Relaxed point defects in K2PtCl4 (P4/mmm)

Each is one defect in a periodic cell, named by the atoms that it adds and removes. Nearby atoms may have rearranged, and its site needn't be the most stable one. Unless it was free, the lattice is the bulk crystal's, which may come from another functional.

One interstitial H atom (Cl32HK16Pt8, charge -1, atomic moments summing to 1.8 μB), relaxed in r2SCAN+rVV10:
57
Lattice="6.9494 6.9494 -8.1032 6.9494 -6.9494 -8.1032 -6.9494 6.9494 -8.1032" pbc="T T T"
Cl 5.318 5.319 -20.245
K 6.95 3.429 -18.226
K 3.446 6.949 -18.224
Cl 1.706 1.713 -16.303
Pt 6.95 0.009 -16.154
Cl 5.312 1.65 -16.171
Cl 8.577 1.659 -16.162
Cl 12.129 1.767 -16.229
Cl 1.634 5.32 -16.188
Cl 5.318 5.32 -16.206
Pt 0.001 6.958 -16.181
Cl 1.65 8.576 -16.181
K 3.434 0.01 -14.226
K 10.466 0.01 -14.225
K -0.008 3.445 -14.23
K 0.011 10.474 -14.228
K 6.955 3.526 -14.117
K 3.513 6.955 -14.121
Cl 5.3 -1.608 -12.166
Cl 8.583 -1.627 -12.16
Pt 6.95 0.01 -12.17
Cl 5.316 1.647 -12.16
Cl 8.599 1.628 -12.166
Cl -1.628 5.31 -12.183
Cl 1.638 5.316 -12.176
Pt 0.001 6.958 -12.192
Cl -1.637 8.599 -12.176
Cl 1.63 8.606 -12.184
Cl 1.637 -1.626 -12.133
Pt 0.001 0.009 -12.125
Cl -1.634 1.645 -12.134
Cl 1.633 1.648 -12.142
Cl 5.234 5.247 -12.057
Cl 5.188 8.708 -12.108
K 6.903 -3.479 -10.123
K 3.505 0.02 -10.12
K 0.002 3.537 -10.121
K 6.997 3.501 -10.123
K -3.458 6.922 -10.122
K 3.459 6.996 -10.123
Cl 5.243 5.255 -8.2
Cl 1.635 -1.626 -8.107
Cl 5.3 -1.608 -8.078
Pt 0.001 0.01 -8.105
Cl -1.635 1.645 -8.106
Cl 1.633 1.649 -8.1
Cl 5.319 1.648 -8.084
Cl -5.177 5.2 -8.126
Cl -1.627 5.31 -8.059
Cl 1.64 5.319 -8.067
K 3.439 0.011 -6.018
K -0.005 3.446 -6.013
Cl 1.764 -1.738 -4.005
Cl 1.718 1.723 -3.953
Pt 0.001 0.01 -3.738
H 0.001 0.009 -2.022
Pt 0 0.008 -0.305
